Relaxed crystal structures

SrRh4As3 (P4/mmm), relaxed in r2SCAN:
{"group": "P4/mmm", "cell": {"a": 4.047, "c": 8.863}, "sites": [["Sr", "1a", 0, 0, 0], ["Rh", "4i", 0, 0.5, 0.3358], ["As", "1b", 0, 0, 0.5], ["As", "2h", 0.5, 0.5, 0.186]]}

SrRh4As3 (Pnma), relaxed in r2SCAN:
{"group": "Pnma", "cell": {"a": 12.29, "b": 3.92, "c": 12.065}, "sites": [["Sr", "4c", 0.337, 0.25, 0.425], ["Rh", "4c", 0.0097, 0.25, 0.2997], ["Rh", "4c", 0.0721, 0.25, 0.5318], ["Rh", "4c", 0.2927, 0.25, 0.1142], ["Rh", "4c", 0.3298, 0.25, 0.7264], ["As", "4c", 0.3781, 0.25, 0.9219], ["As", "4c", 0.1296, 0.25, 0.7207], ["As", "4c", 0.0979, 0.25, 0.1243]]}
